Relaxed structures: Pm-3m TmIn3(111) on P-3m1 SrZn2P2(0001)

3 cells of TmIn3(111) on 7 of SrZn2P2(0001), with [11-2] along [5-4-10]; the film is strained by −3.5% and −3.5% in the plane and +2.3% along its normal. The learned potential PET-MAD placed the film on the substrate, for up to three pairs of terminations. DFT then relaxed up to 6 Å on each side of the interface, with the rest of the substrate held and the rest of the film rigid, and the same atoms of each slab alone.

The interface (45 In, 56 P, 28 Sr, 15 Tm and 56 Zn atoms), relaxed in r2SCAN+rVV10:
200
Lattice="-2.034 10.5691 0 -8.1361 -7.0461 0 0 0 53.76" pbc="T T F"
Zn -8.138 -2.347 6.971
Zn -4.07 -2.347 6.971
Zn -6.104 1.176 6.971
Zn -2.036 1.176 6.971
Zn -8.138 4.699 6.971
Zn -4.07 4.699 6.971
Zn -2.036 8.222 6.971
P -8.139 -4.697 7.318
P -6.105 -1.174 7.318
P -2.037 -1.174 7.318
P -8.139 2.349 7.318
P -4.071 2.349 7.318
P -6.105 5.872 7.318
P -2.037 5.872 7.318
Sr -6.104 -3.522 9.385
Sr -8.138 0.001 9.385
Sr -4.07 0.001 9.385
Sr -0.002 0.001 9.385
Sr -6.104 3.524 9.385
Sr -2.036 3.524 9.385
Sr -4.07 7.047 9.385
P -8.137 -2.349 11.32
P -4.069 -2.349 11.32
P -6.103 1.174 11.32
P -2.035 1.174 11.32
P -8.137 4.697 11.32
P -4.069 4.697 11.32
P -2.035 8.22 11.32
Zn -8.136 -4.697 11.983
Zn -6.102 -1.174 11.983
Zn -2.034 -1.174 11.983
Zn -8.136 2.349 11.983
Zn -4.068 2.349 11.983
Zn -6.102 5.872 11.983
Zn -2.034 5.872 11.983
Zn -8.136 -2.349 13.826
Zn -4.068 -2.349 13.826
Zn -6.102 1.174 13.826
Zn -2.034 1.174 13.826
Zn -8.136 4.697 13.826
Zn -4.068 4.697 13.826
Zn -2.034 8.22 13.826
P -8.136 -4.697 14.493
P -6.102 -1.174 14.493
P -2.034 -1.174 14.493
P -8.136 2.349 14.493
P -4.068 2.349 14.493
P -6.102 5.872 14.493
P -2.034 5.872 14.493
Sr -6.102 -3.523 16.445
Sr -8.136 0 16.445
Sr -4.068 0 16.445
Sr 0 0 16.445
Sr -6.102 3.523 16.445
Sr -2.034 3.523 16.445
Sr -4.068 7.046 16.445
P -8.136 -2.349 18.396
P -4.068 -2.349 18.396
P -6.102 1.174 18.396
P -2.034 1.174 18.396
P -8.136 4.697 18.396
P -4.068 4.697 18.396
P -2.034 8.22 18.396
Zn -8.136 -4.697 19.063
Zn -6.102 -1.174 19.063
Zn -2.034 -1.174 19.063
Zn -8.136 2.349 19.063
Zn -4.068 2.349 19.063
Zn -6.102 5.872 19.063
Zn -2.034 5.872 19.063
Zn -8.136 -2.349 20.906
Zn -4.068 -2.349 20.906
Zn -6.102 1.174 20.906
Zn -2.034 1.174 20.906
Zn -8.136 4.697 20.906
Zn -4.068 4.697 20.906
Zn -2.034 8.22 20.906
P -8.136 -4.697 21.573
P -6.102 -1.174 21.573
P -2.034 -1.174 21.573
P -8.136 2.349 21.573
P -4.068 2.349 21.573
P -6.102 5.872 21.573
P -2.034 5.872 21.573
Sr -6.102 -3.523 23.524
Sr -8.136 0 23.524
Sr -4.068 0 23.524
Sr 0 0 23.524
Sr -6.102 3.523 23.524
Sr -2.034 3.523 23.524
Sr -4.068 7.046 23.524
P -8.136 -2.349 25.475
P -4.068 -2.349 25.475
P -6.102 1.174 25.475
P -2.034 1.174 25.475
P -8.136 4.697 25.475
P -4.068 4.697 25.475
P -2.034 8.22 25.475
Zn -8.136 -4.697 26.142
Zn -6.102 -1.174 26.142
Zn -2.034 -1.174 26.142
Zn -8.136 2.349 26.142
Zn -4.068 2.349 26.142
Zn -6.102 5.872 26.142
Zn -2.034 5.872 26.142
Zn -8.136 -2.349 27.985
Zn -4.068 -2.349 27.985
Zn -6.102 1.174 27.985
Zn -2.034 1.174 27.985
Zn -8.136 4.697 27.985
Zn -4.068 4.697 27.985
Zn -2.034 8.22 27.985
P -8.144 -4.694 28.644
P -2.035 -1.182 28.641
P -8.131 2.352 28.642
P -6.103 -1.174 28.658
P -4.063 2.355 28.659
P -6.1 5.866 28.657
P -2.04 5.871 28.66
Sr -6.109 -3.561 30.576
Sr -8.17 0.022 30.577
Sr -4.035 0.017 30.578
Sr -0.005 0 30.575
Sr -6.095 3.514 30.615
Sr -2.032 3.537 30.625
Sr -4.082 7.041 30.618
P -4.113 -2.397 32.589
P -8.159 -2.284 32.627
P -6.047 1.166 32.589
P -1.969 1.15 32.602
P -8.195 4.648 32.571
P -2.056 8.292 32.587
P -4.075 4.695 32.708
Zn -6.099 -1.17 32.902
Zn -8.109 -4.588 33.173
Zn -2.15 -1.212 33.169
Zn -8.059 2.273 33.169
Zn -3.984 2.363 33.297
Zn -6.144 5.779 33.283
Zn -2.107 5.947 33.295
Tm -0.021 -0.002 34.809
In -7.152 4.072 35.611
Tm -4.105 4.696 35.635
In -3.09 7.649 35.638
In -4.138 -3.475 35.728
In -5.125 1.7 35.743
In -2.035 2.35 35.669
In -7.114 -4.128 35.77
In -9.141 -1.773 35.757
In -3.095 -0.571 35.77
In -8.18 1.147 35.771
Tm -6.14 -1.185 36.201
In -1.677 0.562 38.339
In -8.863 4.651 38.347
In -1.729 8.839 38.349
In -3.726 2.915 38.441
In -5.805 5.257 38.431
In -2.747 5.886 38.446
In -5.785 -2.993 38.618
Tm -2.765 -2.376 38.604
In -7.86 -0.568 38.62
In -4.715 0.009 38.618
Tm -6.757 2.313 38.626
Tm -0.696 3.55 38.61
Tm -5.441 -4.707 41.24
In -7.477 -2.357 41.241
In -4.424 -1.773 41.239
In -1.375 -1.183 41.241
In -6.459 0.579 41.241
Tm -3.407 1.165 41.24
In -0.357 1.753 41.241
In -8.492 2.925 41.239
In -5.443 3.515 41.241
In -2.39 4.099 41.239
In -4.425 6.45 41.241
Tm -1.373 7.036 41.24
Tm -6.12 -1.189 43.873
Tm -0.018 -0.014 43.873
Tm -4.086 4.683 43.873
In -7.124 -4.129 43.976
In -4.103 -3.548 43.977
In -3.076 -0.58 43.981
In -8.171 1.15 43.977
In -5.09 1.742 43.976
In -2.069 2.324 43.977
In -7.144 4.118 43.981
In -1.042 5.292 43.981
In -3.056 7.614 43.976
Tm -2.733 -2.362 46.556
Tm -6.801 2.335 46.556
Tm -0.699 3.51 46.556
In -6.802 -5.885 46.817
In -5.779 -2.958 46.815
In -7.821 -0.601 46.816
In -4.768 -0.013 46.817
In -1.719 0.573 46.816
In -3.745 2.914 46.815
In -5.787 5.271 46.816
In -2.734 5.859 46.817
In -1.711 8.785 46.815

The strained slab of Pm-3m TmIn3(111) alone (45 In and 15 Tm atoms), relaxed in r2SCAN+rVV10:
60
Lattice="-2.034 10.5691 0 -8.1361 -7.0461 0 0 0 25.6" pbc="T T F"
In -7.152 -4.119 7.231
In -4.122 -3.524 7.21
In -3.106 -0.589 7.208
In -8.19 1.173 7.21
In -5.118 1.753 7.231
In -2.088 2.348 7.209
In -7.174 4.108 7.208
In -1.072 5.283 7.208
In -3.084 7.624 7.231
Tm -6.165 -1.173 7.587
Tm -0.063 0.001 7.587
Tm -4.131 4.699 7.587
In -6.815 -5.858 10.097
In -5.812 -2.961 10.097
In -7.891 -0.575 10.064
In -4.781 0.014 10.097
In -1.788 0.6 10.064
In -3.777 2.911 10.097
In -5.856 5.297 10.064
In -2.747 5.886 10.097
In -1.743 8.783 10.097
Tm -2.762 -2.351 10.183
Tm -6.83 2.346 10.183
Tm -0.728 3.521 10.183
Tm -5.462 -4.704 12.81
In -7.497 -2.354 12.811
In -4.444 -1.769 12.809
In -1.395 -1.179 12.811
In -6.479 0.582 12.811
Tm -3.428 1.168 12.81
In -0.377 1.756 12.811
In -8.512 2.928 12.809
In -5.463 3.518 12.811
In -2.41 4.102 12.809
In -4.445 6.454 12.811
Tm -1.394 7.04 12.81
Tm -6.14 -1.185 15.444
Tm -0.038 -0.011 15.444
Tm -4.106 4.687 15.444
In -7.144 -4.126 15.546
In -4.124 -3.544 15.547
In -8.192 1.153 15.547
In -5.11 1.746 15.546
In -2.09 2.327 15.547
In -3.076 7.618 15.546
In -3.096 -0.576 15.551
In -7.164 4.121 15.551
In -1.062 5.296 15.551
Tm -2.753 -2.358 18.126
Tm -6.822 2.339 18.126
Tm -0.719 3.513 18.126
In -6.823 -5.881 18.387
In -5.799 -2.955 18.385
In -7.841 -0.598 18.386
In -4.789 -0.009 18.387
In -1.739 0.577 18.386
In -3.765 2.917 18.385
In -5.807 5.274 18.386
In -2.755 5.862 18.387
In -1.731 8.789 18.385
